Relaxed point defects in GaGeTe (R-3m)

Each is one defect in a periodic cell, named by the atoms that it adds and removes. Nearby atoms may have rearranged, and its site needn't be the most stable one. Unless it was free, the lattice is the bulk crystal's, which may come from another functional.

One Te vacancy (Ga20Ge20Te19), relaxed in r2SCAN:
59
Lattice="10.1736 -3.5242 0 -4.0694 2.3495 -12.0095 16.2777 9.3979 -12.0095" pbc="T T T"
Ga 16.293 9.402 -21.179
Ga 12.493 9.956 -21.177
Te 10.372 8.437 -20.013
Te 18.352 8.194 -19.919
Te 14.251 8.286 -19.929
Te 12.204 2.336 -16.065
Te 18.321 5.83 -16.147
Te 6.106 5.877 -16.059
Te 10.185 5.859 -16.085
Te 14.243 5.853 -16.081
Te 22.396 5.876 -16.089
Te 16.292 9.387 -16.116
Ga 14.262 8.209 -14.852
Ga 18.357 8.188 -14.923
Ga 10.165 1.153 -14.812
Ga 4.072 4.699 -14.814
Ga 8.146 4.695 -14.82
Ga 12.207 4.683 -14.81
Ga 16.293 4.716 -14.811
Ga 20.352 4.693 -14.848
Ge 18.334 8.21 -12.507
Ge 10.145 1.148 -12.366
Ge 2.031 1.181 -12.393
Ge 6.158 1.173 -12.422
Ge 4.073 4.708 -12.378
Ge 8.14 4.695 -12.384
Ge 12.202 4.682 -12.372
Ge 16.294 4.727 -12.366
Ge 20.357 4.694 -12.411
Ge 14.27 8.17 -12.419
Ge 4.113 -0.029 -11.719
Ge 8.129 -0.071 -11.574
Ge 2.035 3.532 -11.59
Ge 6.1 3.516 -11.597
Ge 10.159 3.498 -11.574
Ge 14.259 3.54 -11.58
Ge 18.322 3.526 -11.593
Ge 12.21 7.039 -11.603
Ge 20.345 7.042 -11.616
Ge 16.335 7.083 -11.577
Ga 3.782 0.157 -9.334
Ga 7.768 -0.53 -9.165
Ga 12.132 0.048 -9.154
Ga 6.113 3.485 -9.164
Ga 18.322 3.554 -9.157
Ga 12.249 6.997 -9.169
Ga 10.085 3.41 -9.134
Ga 14.317 3.631 -9.142
Te 8.012 2.066 -7.993
Te -0.07 2.337 -7.922
Te 4.034 2.33 -7.91
Te 16.301 2.332 -7.909
Te 12.233 2.406 -7.9
Te 10.168 5.829 -7.923
Te 4.116 0.004 -4.118
Te 8.154 0.002 -4.074
Te 12.225 -0.001 -4.082
Ga 6.125 -1.175 -2.828
Ga 10.194 -1.188 -2.844
